Relaxed point defects in Zr7O11N2 (P1)

Each is one defect in a periodic cell, named by the atoms that it adds and removes. Nearby atoms may have rearranged, and its site needn't be the most stable one. Unless it was free, the lattice is the bulk crystal's, which may come from another functional.

One O vacancy (N8O43Zr28), relaxed in r2SCAN:
79
Lattice="5.6535 -1.7176 -7.5088 5.6558 -7.7042 0.0214 -16.1582 -6.0142 7.4409" pbc="T T T"
O 4.658 -3.029 -6.048
O 2.232 -3.06 -5.487
Zr 5.945 -4.53 -5.404
Zr 3.711 -7.123 -4.989
O 2.094 -5.844 -4.91
O 7.959 -8.178 -4.467
Zr 3.913 -1.878 -4.429
O 5.34 -8.243 -4.193
O 5.767 -10.647 -4.099
O 5.154 -5.77 -3.881
O 3.096 -11.016 -3.703
Zr 1.232 -4.6 -3.493
N 2.774 -8.367 -3.407
Zr -1.295 -7.064 -3.305
Zr 6.817 -6.975 -3.107
O 0.601 -10.73 -2.816
O 3.11 -2.915 -2.774
Zr 4.467 -9.583 -2.747
O 0.47 -13.249 -2.299
O 2.912 -5.539 -2.328
O -1.991 -11.144 -2.192
N 0.324 -6.192 -2.206
Zr -3.443 -4.465 -2.137
O -1.601 -8.587 -1.776
O 0.903 -0.86 -1.754
Zr -5.903 -7.351 -1.668
O 0.703 -3.574 -1.746
Zr 2.173 -7.278 -1.55
O -4.343 -11.086 -1.286
O -2.274 -6.012 -1.308
O -1.775 -3.422 -1.337
Zr -0.276 -10.217 -0.912
N -4.205 -8.484 -0.909
N 3.895 -8.476 -0.944
Zr -2.911 -12.56 -0.756
Zr 2.168 -2.542 -0.747
Zr -0.418 -4.939 -0.633
O 1.181 -8.804 -0.475
O -6.844 -8.788 -0.443
N -6.713 -11.492 -0.212
N -4.263 -3.734 -0.218
Zr -2.47 -7.725 0.022
Zr -0.033 -0.041 0.005
O -1.273 -11.604 0.299
O -5.995 -6.474 0.305
Zr -2.694 -2.254 0.315
Zr -5.191 -9.993 0.395
O 1.966 -6.49 0.417
O 1.191 -3.993 0.626
O -8.915 -6.449 0.655
O -9.045 -9.095 0.866
O -1.03 -9.074 0.89
O -0.83 -6.432 0.86
O -3.781 -11.587 1.102
O -1.341 -3.826 1.147
Zr -7.505 -12.692 1.339
Zr -5.135 -4.918 1.329
O -5.852 -14.193 1.365
O -3.452 -6.441 1.408
O -3.543 -9.073 1.493
Zr -7.272 -7.495 1.517
Zr 0.644 -7.76 1.774
Zr -2.163 -10.658 2.079
O -6.164 -9.189 2.189
Zr -9.844 -5.517 2.441
O -5.895 -11.936 2.56
O -8.413 -11.376 2.909
O -6.049 -3.735 2.873
O -5.733 -6.559 2.984
Zr -4.175 -7.924 3.104
O -8.384 -7.018 3.24
O -8.677 -4.139 3.693
O -10.52 -9.258 3.75
Zr -6.629 -10.689 3.98
N -10.946 -6.63 4.069
Zr -9.27 -7.837 4.922
N -7.702 -12.182 5.349
Zr -11.59 -10.418 5.264
O -10.346 -11.982 6.073
